Relaxed structures from a DFT study of the I2 stacking fault on (0001) in a random wurtzite Al0.5In0.5N alloy

They can include metastable forms and reference structures, such as a clean host or a free molecule. Learned potentials proposed many of the starting structures, and made any amorphous part.

The alloy (36 Al, 36 In and 72 N atoms), relaxed in r2SCAN:
144
Lattice="9.9583 -5.7494 0 0 11.4989 0 0 1.9165 16.1011" pbc="T T T"
In 3.311 9.588 0.249
Al 8.323 0.946 0.293
In 1.654 0.997 0.265
Al 5.121 1.02 0.323
In 3.293 3.824 0.306
Al 6.69 3.767 0.274
In 9.884 3.8 0.287
Al 8.245 6.713 0.333
In 6.773 -1.869 0.354
Al 9.909 -1.814 0.379
Al 1.577 6.685 0.372
In 4.972 6.732 0.396
N 5.155 1.042 2.215
N 6.636 3.622 2.172
N 8.113 6.751 2.24
N 9.945 -1.691 2.321
N 8.293 0.924 2.311
N 1.661 0.946 2.355
N 9.918 3.623 2.416
N 3.144 3.921 2.4
N 1.667 6.715 2.351
N 3.382 9.408 2.381
N 6.872 -1.987 2.476
N 5.008 6.89 2.567
Al 9.941 1.813 2.932
Al 6.673 1.896 2.929
In 9.891 -3.767 2.997
In 5.082 -0.944 3.011
Al 8.336 -0.912 2.992
Al 1.633 4.841 2.96
In 4.988 4.752 3.01
In 8.211 4.758 3.03
Al 3.305 7.646 3.016
In 1.668 10.464 3.047
In 3.383 1.929 3.105
Al 6.682 7.723 3.052
N 9.918 1.886 4.826
N 8.202 -1.025 4.897
N 6.422 2.036 4.885
N 1.817 4.615 4.861
N 3.335 7.718 4.909
N 6.823 7.786 4.985
N 1.69 10.729 5.138
N 5.175 -0.77 5.151
N 0.018 1.675 5.16
N 4.911 4.572 5.159
N 8.017 4.859 5.192
N 3.311 1.888 5.27
Al 6.668 -1.867 5.629
In 8.148 0.983 5.615
In 1.662 6.609 5.622
In 5.063 6.659 5.614
Al 4.971 1.041 5.749
In 0.008 3.772 5.658
Al 3.299 3.756 5.74
Al 6.506 3.771 5.718
In 9.918 3.869 5.668
Al 8.285 6.711 5.68
Al 1.7 0.968 5.792
In 3.408 9.681 5.769
N 6.46 -1.802 7.54
N 8.311 6.712 7.546
N 6.452 3.687 7.646
N 1.852 0.912 7.709
N 4.948 1.021 7.701
N 3.261 3.798 7.705
N 8.068 1.083 7.752
N 0.101 3.899 7.778
N 1.658 6.461 7.757
N 4.978 6.473 7.754
N 0.222 9.638 7.787
N 3.364 9.791 7.927
Al 5.001 -0.813 8.325
Al 3.345 1.956 8.319
Al 4.916 4.663 8.286
In 8.256 4.726 8.324
In 3.316 7.674 8.343
In 6.618 7.7 8.336
In 8.238 -0.949 8.435
In 0.065 1.859 8.43
Al 6.501 1.918 8.364
In 9.945 1.856 8.41
Al 1.668 4.691 8.41
Al 1.717 10.633 8.402
N 5.185 -0.773 10.249
N 5.012 4.612 10.201
N 6.499 1.837 10.291
N 3.31 2.14 10.296
N 1.509 10.723 10.304
N 1.447 4.626 10.36
N 9.929 1.656 10.524
N 8.49 4.828 10.461
N 3.309 7.683 10.452
N 6.819 7.754 10.469
N 8.281 -1.025 10.603
N 0.007 1.895 10.597
Al 5.007 2.867 10.93
In 3.339 0.1 11.007
Al 6.718 0.052 11.019
Al 1.631 2.831 11.023
In 3.259 5.635 10.976
Al 8.368 -2.911 11.119
Al 9.899 -0.125 11.095
In 8.239 2.812 11.148
In 6.659 5.708 11.082
Al 9.955 5.795 11.144
In 1.571 8.716 11.09
In 5.021 8.75 11.056
N 5.26 3.002 12.841
N 6.844 0.153 12.939
N 1.681 2.657 12.935
N 8.29 -3.123 12.995
N 9.809 0.043 12.992
N 9.927 5.712 13.133
N 3.284 5.761 13.111
N 3.195 -0.054 13.194
N 6.822 5.628 13.238
N 4.776 8.794 13.195
N 1.575 8.873 13.222
N 8.352 2.891 13.308
In 9.94 -1.964 13.745
In 6.692 -1.871 13.681
Al 1.593 0.884 13.666
In 5.033 1.015 13.678
In 3.41 3.725 13.658
Al 8.358 1.027 13.756
Al 6.751 3.816 13.797
Al 9.921 3.872 13.837
Al 8.327 6.649 13.77
In 5.051 6.735 13.777
In 1.559 6.811 13.775
Al 3.195 9.628 13.811
N 1.592 0.969 15.538
N 8.469 1.077 15.688
N 6.723 3.816 15.746
N 8.159 6.81 15.713
N 3.122 9.448 15.709
N 6.758 -1.951 15.791
N 5.056 1.144 15.823
N 3.538 3.724 15.783
N 9.934 3.674 15.766
N 9.775 -1.766 15.923
N 5.146 6.618 15.898
N 1.492 6.779 15.918

The alloy (36 Al, 36 In and 72 N atoms), relaxed in r2SCAN:
144
Lattice="9.9583 -5.7494 0 0 11.4989 0 1.6597 -0.9582 16.1063" pbc="T T T"
In 3.306 -1.908 0.229
In 6.78 -1.879 0.342
Al 8.331 0.949 0.295
In 1.64 1.018 0.259
Al 5.119 1.027 0.322
In 3.292 3.818 0.321
Al 6.689 3.77 0.277
In 9.878 3.802 0.282
Al 8.239 6.717 0.324
Al 9.91 -1.814 0.381
Al 1.578 6.683 0.371
In 4.965 6.726 0.396
N 5.151 1.052 2.214
N 6.634 3.628 2.176
N 8.112 6.757 2.233
N 9.948 -1.692 2.323
N 8.297 0.927 2.315
N 1.656 0.953 2.349
N 1.668 6.712 2.347
N 9.914 3.624 2.409
N 3.145 3.921 2.412
N 3.383 9.406 2.363
N 6.874 -1.986 2.468
N 5.008 6.89 2.564
Al 9.948 1.817 2.929
Al 6.672 1.9 2.928
Al 6.68 -3.772 3.049
In 9.888 -3.768 3.001
In 5.08 -0.943 2.993
Al 8.336 -0.913 2.991
Al 1.634 4.842 2.967
In 4.989 4.757 3.019
In 8.213 4.764 3.029
Al 3.305 7.648 3.009
In 1.67 10.462 3.025
In 3.379 1.923 3.108
N 9.94 1.896 4.822
N 8.203 -1.025 4.901
N 6.424 2.036 4.887
N 1.823 4.614 4.869
N 3.333 7.721 4.897
N 6.817 -3.704 4.983
N 1.694 -0.781 5.111
N 5.171 -0.77 5.135
N 9.97 -4.081 5.161
N 4.908 4.58 5.171
N 8.015 4.862 5.194
N 3.307 1.87 5.272
Al 6.657 -1.857 5.63
In 8.171 0.995 5.592
In 1.675 6.611 5.633
In 5.055 6.676 5.621
In 9.972 -1.982 5.655
Al 4.974 1.032 5.749
Al 3.304 3.735 5.738
Al 6.505 3.774 5.715
In 9.925 3.879 5.669
Al 8.272 6.718 5.68
In 3.409 -1.821 5.767
Al 1.688 0.943 5.785
N 8.285 -4.765 7.546
N 6.44 -1.774 7.548
N 6.442 3.692 7.644
N 1.82 0.854 7.696
N 4.961 1.013 7.71
N 8.134 1.116 7.726
N 3.28 3.74 7.699
N 10.083 -1.857 7.777
N 10.174 3.924 7.79
N 1.685 6.454 7.769
N 4.964 6.51 7.761
N 3.37 -1.718 7.914
Al 3.304 1.871 8.309
Al 6.544 1.913 8.328
Al 4.898 4.683 8.254
In 8.235 4.739 8.304
In 10.018 -3.9 8.422
In 6.611 -3.76 8.354
In 8.254 -0.928 8.372
Al 4.975 -0.805 8.364
In 10.002 1.9 8.426
Al 1.724 4.664 8.38
In 3.307 7.691 8.421
Al 1.736 -0.913 8.454
N 4.954 4.77 10.147
N 6.678 1.763 10.23
N 4.999 -0.697 10.331
N 3.092 1.769 10.281
N 1.66 4.522 10.283
N 1.661 -0.957 10.416
N 8.443 4.859 10.444
N 6.811 -3.663 10.499
N 8.176 -1.056 10.509
N 10.177 1.948 10.543
N 3.186 7.826 10.542
N 9.942 -3.907 10.597
In 4.893 2.776 10.916
Al 3.269 -0.023 10.964
Al 6.68 0.023 10.996
Al 1.604 2.774 11.021
In 3.263 5.755 11.049
In 6.612 5.786 11.031
Al 8.395 -2.855 11.121
In 4.992 -2.717 11.125
In 8.335 2.829 11.114
Al 10.015 5.7 11.062
In 9.993 -0.088 11.153
Al 1.658 8.713 11.179
N 3.308 -0.211 12.893
N 6.907 0.145 12.897
N 1.516 2.959 12.93
N 8.523 -2.751 13.024
N 9.944 5.487 12.952
N 4.926 2.897 13.051
N 6.396 5.872 13.174
N 3.237 5.977 13.19
N 1.624 8.616 13.163
N 10.029 0.013 13.313
N 8.483 2.754 13.262
N 4.856 8.591 13.289
In 5.035 0.862 13.642
In 8.319 -4.794 13.667
In 6.715 -1.85 13.716
In 1.611 0.937 13.701
Al 3.242 9.531 13.694
Al 10.032 -1.846 13.773
Al 8.42 0.941 13.812
In 6.692 3.828 13.786
Al 9.982 3.782 13.782
In 3.219 3.93 13.784
Al 4.843 6.745 13.813
Al 1.635 6.752 13.828
N 3.24 9.614 15.56
N 10.139 -1.794 15.7
N 9.812 3.943 15.72
N 4.777 6.566 15.71
N 8.405 -4.838 15.781
N 5.191 0.854 15.77
N 8.392 0.942 15.759
N 1.645 6.551 15.761
N 11.422 -4.629 15.894
N 6.722 -1.727 15.854
N 6.799 3.734 15.904
N 3.155 3.898 15.922

The alloy (36 Al, 36 In and 72 N atoms), relaxed in r2SCAN:
144
Lattice="9.9583 -5.7494 0 0 11.4989 0 -1.6597 -0.9582 16.1035" pbc="T T T"
In 3.302 -1.917 0.234
Al 8.232 -4.786 0.321
In 6.772 -1.874 0.347
In 1.64 1.005 0.259
Al 5.117 1.025 0.32
Al 8.323 0.95 0.298
In 3.292 3.812 0.318
Al 6.686 3.765 0.273
In 9.855 3.792 0.284
Al 9.902 -1.817 0.385
Al 1.575 6.678 0.374
In 4.972 6.72 0.39
N 8.108 -4.749 2.228
N 5.155 1.049 2.213
N 6.638 3.624 2.169
N 8.295 0.926 2.319
N -0.011 4.056 2.331
N 3.381 -2.089 2.369
N 1.66 0.957 2.354
N 3.146 3.92 2.411
N 1.663 6.715 2.35
N -0.05 9.374 2.407
N 6.873 -1.989 2.469
N 5.008 6.888 2.554
Al 6.673 1.899 2.929
Al -0.014 7.572 2.935
Al 6.679 -3.777 3.045
In 1.661 -1.035 3.025
In 5.082 -0.945 2.998
Al 8.334 -0.917 2.994
In -0.077 1.975 3
Al 1.638 4.845 2.968
In 4.992 4.756 3.01
In 8.21 4.761 3.034
Al 3.307 7.647 3.002
In 3.386 1.925 3.113
N -0.027 7.668 4.83
N 8.202 -1.034 4.904
N 6.431 2.037 4.884
N 1.838 4.634 4.878
N 3.341 7.721 4.886
N 6.817 -3.716 4.975
N 1.684 -0.766 5.113
N 5.18 -0.78 5.141
N 0.004 1.671 5.17
N 4.924 4.58 5.154
N 8.015 4.864 5.19
N 3.327 1.879 5.285
Al 6.66 -1.885 5.634
In 8.169 0.988 5.586
In 0.026 3.774 5.639
In 1.673 6.642 5.63
In 5.058 6.67 5.617
Al 8.26 -4.788 5.691
In 3.398 -1.82 5.741
Al 3.328 3.753 5.742
Al 6.512 3.776 5.718
In -0.044 9.653 5.696
Al 1.696 0.964 5.779
Al 5.002 1.022 5.753
N 8.253 -4.787 7.562
N 6.44 -1.842 7.556
N 6.454 3.691 7.642
N 1.84 0.918 7.687
N 5.016 0.981 7.715
N 8.121 1.077 7.716
N 3.317 3.78 7.709
N 4.949 6.492 7.743
N 0.16 3.907 7.763
N 1.668 6.542 7.772
N 0.197 9.729 7.826
N 3.33 -1.707 7.878
In 8.257 -0.967 8.349
Al 4.967 -0.872 8.343
Al 3.385 1.891 8.263
Al 1.743 4.738 8.331
Al 4.943 4.694 8.3
In 6.579 -3.819 8.429
Al 1.735 -0.834 8.429
In 0.032 1.857 8.38
Al 6.578 1.926 8.354
In 8.209 4.737 8.4
In -0.022 7.689 8.419
In 3.34 7.718 8.419
N 3.382 1.753 10.18
N 1.692 4.774 10.21
N 5.16 4.848 10.22
N 4.903 -1.022 10.283
N 6.844 1.976 10.263
N 1.652 -0.703 10.38
N 8.277 -1.224 10.474
N -0.144 7.798 10.54
N 6.61 -3.886 10.602
N -0.242 1.75 10.552
N 8.28 4.767 10.578
N 3.494 7.842 10.558
Al 3.384 0.006 10.93
In 1.628 2.765 10.955
In 5.041 2.849 11.012
Al 6.662 5.704 11.046
In 3.383 5.776 11.025
Al 8.212 -2.981 11.131
Al 5.075 -2.795 11.082
Al -0.06 -0.059 11.075
In 6.629 -0.009 11.109
Al 8.26 2.915 11.147
In -0.016 5.737 11.091
In 1.656 8.76 11.143
N 3.599 0.13 12.843
N 6.573 5.492 12.933
N 8.13 -2.815 13.016
N 5.195 -2.7 12.991
N -0.016 -0.242 12.978
N 8.238 2.834 13.138
N 1.626 2.889 13.087
N 5.165 2.751 13.178
N 3.097 5.868 13.166
N -0.075 5.962 13.22
N 6.701 0.032 13.28
N 1.526 8.572 13.304
In 1.731 0.846 13.64
In 8.228 -4.844 13.724
In 3.376 -1.846 13.708
In 4.993 6.756 13.659
Al -0.094 9.496 13.711
Al 6.699 -1.825 13.776
Al 5.096 0.946 13.776
Al 8.27 0.989 13.827
In 3.396 3.829 13.779
Al 6.646 3.776 13.751
In -0.1 3.908 13.798
Al 1.535 6.727 13.821
N -0.096 9.59 15.575
N 6.808 -1.786 15.703
N 5.065 0.946 15.733
N 6.48 3.938 15.693
N 1.462 6.555 15.716
N 3.393 -1.728 15.846
N 1.87 0.845 15.769
N 8.276 0.793 15.759
N 5.086 6.67 15.771
N 8.097 -4.64 15.91
N 3.481 3.728 15.896
N -0.169 3.892 15.935

The alloy (36 Al, 36 In and 72 N atoms), relaxed in r2SCAN:
144
Lattice="9.9583 -5.7494 0 0 11.4989 0 1.6597 0.9582 16.1054" pbc="T T T"
In 1.642 1.017 0.24
In 9.893 3.805 0.241
In 6.753 -1.875 0.335
Al 5.13 1.026 0.315
Al 8.338 0.957 0.335
In 3.316 3.825 0.324
Al 6.712 3.772 0.297
Al 8.223 6.72 0.313
In 3.287 9.567 0.262
Al 9.904 -1.808 0.402
Al 1.584 6.682 0.374
In 4.965 6.714 0.393
N 5.165 1.048 2.213
N 6.637 3.632 2.19
N 8.099 6.752 2.22
N 9.948 -1.688 2.34
N 8.3 0.933 2.33
N 1.662 0.952 2.334
N 9.918 3.63 2.379
N 3.154 3.925 2.416
N 1.67 6.719 2.353
N 3.379 9.4 2.384
N 6.871 -1.988 2.462
N 5.004 6.885 2.561
Al 9.945 1.826 2.929
Al 6.676 1.901 2.94
In 9.884 -3.774 2.977
In 5.081 -0.945 2.996
Al 8.332 -0.911 2.993
Al 1.64 4.843 2.969
In 4.992 4.755 3.038
In 8.22 4.767 3.027
Al 3.306 7.643 3.022
Al 6.678 7.724 3.043
In 1.665 10.468 3.022
In 3.384 1.923 3.101
N 9.917 1.907 4.822
N 8.195 -1.018 4.898
N 6.425 2.033 4.899
N 1.827 4.622 4.877
N 3.338 7.714 4.911
N 6.824 7.787 4.973
N 9.973 -4.079 5.139
N 5.169 -0.785 5.138
N 1.695 10.725 5.107
N 4.909 4.571 5.188
N 8.008 4.87 5.19
N 3.311 1.876 5.271
In 9.964 -1.981 5.633
Al 6.664 -1.874 5.622
In 8.16 0.989 5.623
In 1.655 6.625 5.622
In 5.07 6.668 5.62
Al 4.974 1.018 5.743
Al 6.51 3.772 5.731
In 9.915 3.896 5.654
Al 8.283 6.723 5.678
Al 1.688 0.954 5.774
Al 3.3 3.738 5.756
In 3.398 9.677 5.771
N 6.461 -1.823 7.532
N 8.327 6.751 7.546
N 10.063 -1.83 7.746
N 1.824 0.876 7.681
N 4.959 0.965 7.69
N 6.46 3.689 7.665
N 3.264 3.751 7.744
N 8.086 1.099 7.771
N 10.162 3.958 7.758
N 1.628 6.505 7.76
N 4.995 6.484 7.754
N 3.347 9.769 7.932
Al 5.002 -0.878 8.34
Al 3.335 1.834 8.306
Al 4.916 4.671 8.282
In 8.259 4.778 8.339
In 10.052 -3.851 8.429
In 8.238 -0.943 8.408
Al 6.486 1.902 8.353
In 9.936 1.959 8.414
Al 1.668 4.723 8.369
In 3.322 7.653 8.365
In 6.64 7.704 8.378
Al 1.709 10.621 8.436
N 4.985 4.74 10.176
N 5.18 -0.939 10.27
N 3.271 1.64 10.254
N 6.429 1.803 10.26
N 1.465 4.702 10.264
N 1.514 10.654 10.368
N 9.872 2.192 10.523
N 8.47 4.96 10.492
N 3.323 7.659 10.466
N 6.895 7.751 10.525
N 10.043 -3.785 10.607
N 8.28 -1.125 10.561
Al 4.914 0.856 10.904
In 3.268 3.709 10.917
In 6.725 3.802 10.987
Al 6.636 -1.934 11.068
Al 9.937 -1.909 11.068
Al 1.645 0.922 11.054
In 8.231 0.962 11.121
Al 9.978 3.97 11.142
In 1.562 6.692 11.102
In 5.09 6.685 11.056
Al 8.451 6.764 11.088
In 3.329 9.675 11.061
N 4.768 0.792 12.817
N 6.397 -2.007 12.981
N 9.964 -1.623 12.968
N 1.656 0.783 12.999
N 8.549 6.645 12.96
N 6.902 3.681 13.119
N 3.333 3.842 13.062
N 10.023 3.871 13.147
N 5.026 6.823 13.192
N 1.493 6.863 13.22
N 8.432 1.06 13.27
N 3.257 9.54 13.252
In 8.285 -2.837 13.626
Al 3.253 -0.074 13.627
In 6.592 0.014 13.706
In 5.057 2.762 13.659
In 1.568 2.851 13.744
Al 10.011 5.72 13.716
Al 9.98 0.111 13.812
Al 8.467 2.88 13.819
In 6.787 5.728 13.755
In 3.251 5.829 13.82
Al 1.629 8.648 13.808
Al 4.872 8.613 13.761
N 3.276 0.033 15.501
N 8.388 -2.916 15.748
N 10.121 0.133 15.738
N 9.819 5.859 15.676
N 4.787 8.481 15.677
N 6.675 0.178 15.85
N 5.199 2.773 15.789
N 8.431 2.884 15.771
N 1.645 8.458 15.754
N 11.406 -2.714 15.935
N 6.831 5.645 15.883
N 3.163 5.811 15.959

The alloy (36 Al, 36 In and 72 N atoms), relaxed in r2SCAN:
144
Lattice="9.9583 -5.7494 0 0 11.4989 0 -1.6597 0.9582 16.1025" pbc="T T T"
In 1.636 0.993 0.228
In 3.323 9.564 0.244
In 6.762 -1.87 0.339
Al 5.118 1.031 0.316
Al 8.336 0.953 0.314
In 3.298 3.82 0.33
Al 6.706 3.76 0.299
In 9.914 3.786 0.273
Al 8.236 6.718 0.344
Al 9.89 -1.805 0.38
Al 1.587 6.671 0.382
In 4.958 6.708 0.391
N 5.154 1.049 2.212
N 6.633 3.622 2.188
N 8.111 6.757 2.243
N 1.658 0.942 2.325
N 8.298 0.929 2.319
N -0.017 4.064 2.327
N 3.145 3.919 2.419
N 1.672 6.711 2.358
N -0.032 9.37 2.404
N 3.387 9.397 2.374
N 6.871 -1.984 2.466
N 5.005 6.882 2.564
Al 6.671 1.895 2.937
Al -0.012 7.566 2.936
Al 6.679 -3.772 3.045
In 5.08 -0.944 2.999
Al 8.33 -0.91 2.995
In -0.065 1.978 2.984
In 4.988 4.75 3.032
Al 1.635 4.841 2.97
In 8.219 4.762 3.016
Al 3.309 7.642 3.024
In 1.676 10.462 3.031
In 3.376 1.919 3.101
N -0.038 7.648 4.829
N 8.196 -1.018 4.903
N 6.421 2.032 4.892
N 1.826 4.618 4.877
N 3.338 7.716 4.917
N 6.822 -3.706 4.975
N 1.696 -0.779 5.118
N 5.168 -0.783 5.141
N 0.014 1.666 5.148
N 4.904 4.571 5.182
N 8.004 4.87 5.173
N 3.309 1.872 5.27
Al 6.66 -1.871 5.628
In 8.155 0.993 5.62
In 0.009 3.765 5.632
In 1.659 6.618 5.629
In 5.074 6.667 5.618
In -0.056 9.645 5.65
Al 4.973 1.021 5.744
Al 6.51 3.776 5.716
Al 8.274 6.716 5.675
In 3.404 -1.82 5.784
Al 1.69 0.953 5.78
Al 3.301 3.732 5.757
N 8.3 -4.767 7.544
N 6.456 -1.807 7.542
N 6.46 3.698 7.637
N 1.825 0.876 7.69
N 4.963 0.975 7.692
N 3.274 3.739 7.745
N 0.121 3.905 7.745
N 8.082 1.114 7.766
N 1.638 6.487 7.773
N 5.01 6.488 7.753
N 0.178 9.707 7.756
N 3.353 -1.723 7.951
Al 3.343 1.824 8.325
Al 6.484 1.934 8.347
Al 4.927 4.666 8.27
In 6.645 -3.772 8.392
Al 1.692 -0.885 8.416
In 8.258 -0.933 8.371
Al 5.006 -0.848 8.366
In 0.065 1.875 8.407
Al 1.687 4.697 8.381
In 8.228 4.768 8.374
In 3.334 7.648 8.354
In -0.014 7.702 8.402
N 6.428 1.886 10.244
N 5.003 4.731 10.15
N 5.189 -0.872 10.317
N 3.284 1.607 10.293
N 1.503 4.645 10.287
N 1.469 10.631 10.328
N 8.339 -1.089 10.507
N 8.414 4.942 10.537
N 3.359 7.662 10.457
N -0.057 7.901 10.516
N 6.892 -3.673 10.553
N 0.017 1.911 10.573
In 3.329 3.679 10.935
In 3.301 -1.804 10.994
Al 1.594 0.901 10.991
Al 4.982 0.931 10.985
Al -0.023 3.773 11.028
In 5.129 6.672 11.006
Al 6.698 -1.829 11.069
In 8.199 0.984 11.061
In 6.667 3.828 11.148
In 1.608 6.663 11.073
Al -0.017 9.685 11.115
Al 8.377 -4.746 11.151
N 1.482 0.803 12.882
N 0.009 3.869 12.926
N 6.606 -1.619 12.963
N 5.13 1.082 12.962
N 3.576 3.685 13.077
N 8.29 6.55 13.072
N 5.237 6.601 13.122
N -0.054 9.554 13.091
N 8.119 1.142 13.184
N 1.675 6.829 13.199
N 3.107 9.511 13.166
N 6.702 3.848 13.338
In 1.706 2.797 13.643
Al -0.048 11.418 13.62
In 4.981 -2.858 13.687
In 8.216 -2.859 13.721
In 3.338 0.074 13.688
Al 6.632 0.14 13.729
Al 5.12 2.852 13.79
Al 8.303 2.9 13.82
In 3.42 5.71 13.763
Al 6.715 5.713 13.818
In -0.102 5.82 13.798
Al 1.538 8.625 13.757
N -0.032 11.495 15.498
N 6.785 0.143 15.676
N 5.089 2.856 15.748
N 1.451 8.477 15.676
N 5.08 -2.922 15.803
N 3.384 0.198 15.834
N 8.305 2.698 15.758
N 1.864 2.776 15.773
N 6.518 5.85 15.751
N 8.093 -2.71 15.918
N 3.499 5.632 15.893
N -0.168 5.804 15.938

The alloy (36 Al, 36 In and 72 N atoms), relaxed in r2SCAN:
144
Lattice="9.9583 -5.7494 0 0 11.4989 0 0 -1.9165 16.1041" pbc="T T T"
In 1.658 1.002 0.239
In 6.776 -1.867 0.333
Al 5.111 1.03 0.324
Al 8.312 0.951 0.312
In 3.299 3.84 0.315
Al 6.695 3.768 0.28
In 9.887 3.767 0.275
In 3.31 9.548 0.258
Al 8.256 -4.784 0.353
Al 9.899 -1.801 0.361
Al 1.578 6.656 0.377
In 4.98 6.69 0.393
N 5.149 1.051 2.218
N 6.625 3.629 2.175
N 8.122 -4.748 2.25
N 9.944 -1.68 2.31
N 1.666 0.946 2.336
N 8.285 0.929 2.314
N 3.38 -2.107 2.385
N 9.916 3.617 2.405
N 3.145 3.928 2.405
N 1.665 6.705 2.352
N 6.874 -1.988 2.46
N 5.009 6.875 2.565
Al 9.941 1.814 2.929
Al 6.664 1.901 2.935
Al 6.685 -3.776 3.041
In 9.899 -3.765 2.983
In 1.668 -1.037 3.029
In 5.08 -0.948 2.991
Al 8.33 -0.912 2.986
In 4.985 4.747 3.042
Al 1.633 4.84 2.967
In 8.213 4.758 3.026
Al 3.307 7.635 3.02
In 3.378 1.928 3.105
N 9.919 1.9 4.818
N 8.197 -1.022 4.89
N 6.423 2.037 4.892
N 1.826 4.612 4.87
N 3.334 7.711 4.913
N 6.823 -3.709 4.97
N 1.692 -0.779 5.121
N 5.169 -0.786 5.135
N 0.016 1.669 5.148
N 4.906 4.568 5.189
N 8.006 4.87 5.189
N 3.311 1.874 5.273
Al 6.664 -1.874 5.619
In 8.16 0.987 5.604
In 0.005 3.767 5.633
In 1.651 6.614 5.619
In 5.073 6.668 5.613
Al 8.277 -4.775 5.679
Al 4.976 1.018 5.74
Al 6.512 3.775 5.73
In 9.907 3.888 5.659
In 3.403 -1.823 5.778
Al 1.691 0.955 5.782
Al 3.298 3.734 5.761
N 6.463 -1.817 7.528
N 8.301 -4.737 7.55
N 1.831 0.887 7.694
N 4.971 0.968 7.688
N 8.095 1.105 7.739
N 3.265 3.746 7.747
N 6.466 3.699 7.662
N 0.109 3.916 7.74
N 4.995 6.483 7.743
N 1.616 6.485 7.754
N 0.188 9.701 7.771
N 3.35 -1.728 7.953
Al 5.018 -0.87 8.349
Al 3.358 1.836 8.321
Al 6.508 1.909 8.332
Al 4.913 4.671 8.274
In 3.308 7.632 8.338
In 6.614 -3.779 8.398
Al 1.695 -0.871 8.423
In 8.246 -0.929 8.385
In 0.076 1.899 8.416
In 9.936 1.941 8.426
Al 1.666 4.708 8.385
In 8.254 4.8 8.359
N 6.488 1.822 10.224
N 4.978 4.739 10.16
N 5.212 -0.927 10.295
N 1.482 -0.823 10.344
N 3.334 1.637 10.288
N 1.461 4.667 10.288
N 3.281 7.635 10.43
N 8.314 -1.095 10.514
N 9.883 2.156 10.538
N 8.457 5.018 10.54
N 6.813 -3.706 10.554
N 0.051 1.963 10.585
In 3.308 -1.824 10.93
Al 5.026 0.871 10.929
Al 1.646 0.957 10.996
In 3.283 3.714 10.951
In 6.719 3.815 10.965
Al 8.385 -4.647 11.121
Al 6.709 -1.875 11.107
Al 9.909 -1.933 11.077
Al 9.956 3.955 11.107
In 5.024 6.666 11.073
In 8.226 0.955 11.18
In 1.57 6.646 11.154
N 5.237 0.824 12.858
N 1.699 0.989 12.894
N 8.309 -4.494 13.011
N 6.775 -1.783 13.046
N 9.808 -1.735 12.995
N 3.12 -2.06 13.064
N 6.889 3.733 13.082
N 9.952 3.691 13.053
N 3.341 3.969 13.098
N 4.789 6.586 13.226
N 1.584 6.639 13.316
N 8.342 0.976 13.361
In 3.411 -0.031 13.641
In 9.924 -5.731 13.737
In 4.996 -2.836 13.729
Al 8.325 -2.716 13.706
In 5.07 2.826 13.692
In 1.563 2.958 13.729
In 6.696 5.758 13.721
Al 1.583 8.542 13.691
Al 6.742 0.001 13.775
Al 9.924 -0.019 13.839
Al 8.369 2.848 13.802
Al 3.212 5.714 13.811
N 1.601 8.62 15.563
N 8.458 -2.721 15.656
N 6.72 -0.007 15.736
N 8.171 2.983 15.739
N 3.125 5.569 15.711
N 9.938 -0.205 15.767
N 3.539 -0.076 15.771
N 5.155 2.753 15.828
N 6.759 5.699 15.828
N 9.77 -5.585 15.927
N 5.037 -2.689 15.874
N 1.492 2.93 15.883
